Relaxed structures: K3Cl2Br

One point defect at a time was put into K3Cl2Br: K vacancy (next to 3 Br and 3 Cl); K vacancy (next to 6 Cl); Br interstitial. The perfect cell has 24 atoms. Its lattice was held, and the atoms relaxed.

A neutral K vacancy (next to 3 Br and 3 Cl) in K3Cl2Br (P-6m2), 24-atom cell, spin-polarized, relaxed in PBE (Quantum ESPRESSO):
{"group": "P3m1", "cell": {"a": 8.884, "c": 11.906}, "sites": [["Br", "1c", "2/3", "1/3", 0.9981], ["Br", "3d", 0.1759, 0.3517, 0.9965], ["Cl", "1b", "1/3", "2/3", 0.3373], ["Cl", "1b", "1/3", "2/3", 0.6669], ["Cl", "3d", 0.3297, 0.1649, 0.6678], ["Cl", "3d", 0.3538, 0.1769, 0.3419], ["K", "1a", 0, 0, 0.4701], ["K", "1a", 0, 0, 0.8244], ["K", "3d", 0.5006, 0.0012, 0.5023], ["K", "3d", 0.5016, 0.0032, 0.1831], ["K", "3d", 0.5017, 0.0033, 0.8182]]}

A neutral K vacancy (next to 6 Cl) in K3Cl2Br (P-6m2), 24-atom cell, spin-polarized, relaxed in PBE (Quantum ESPRESSO):
{"group": "P-6m2", "cell": {"a": 8.884, "c": 11.906}, "sites": [["Br", "1e", "2/3", "1/3", 0], ["Br", "3j", 0.16, 0.32, 0], ["Cl", "2h", "1/3", "2/3", 0.3304], ["Cl", "6n", 0.3572, 0.1786, 0.3287], ["K", "2g", 0, 0, 0.2126], ["K", "3k", 0.5009, 0.0019, 0.5], ["K", "6n", 0.0007, 0.5003, 0.176]]}

A neutral Br interstitial in K3Cl2Br (P-6m2), 24-atom cell, spin-polarized, relaxed in PBE (Quantum ESPRESSO):
25
Lattice="8.8837 0 0 -4.4419 7.6936 0 0 0 11.9064" pbc="T T T"
K 6.673 1.571 1.843
K -0.023 5.356 1.818
K 2.375 1.421 1.993
K 4.536 5.327 2.053
Cl 4.653 2.613 3.925
Br 0.172 2.795 3.918
Cl -1.918 6.548 3.924
Cl 2.054 5.195 3.989
Cl 3.552 7.652 4.01
K 2.344 1.425 5.915
K 4.518 5.329 5.91
K 6.64 1.603 6.09
K -0.055 5.361 6.097
Cl 0.046 2.779 7.909
Cl 4.44 2.812 7.92
Cl -2.222 6.636 7.926
Cl 2.216 6.667 7.879
K 2.245 1.506 9.783
K 6.722 1.505 9.774
K 0.057 5.332 9.776
K 4.42 5.38 9.772
Br 0.063 0.216 11.833
Br 4.507 0.216 11.769
Br 2.283 4.039 11.834
Br -2.225 4.095 11.758
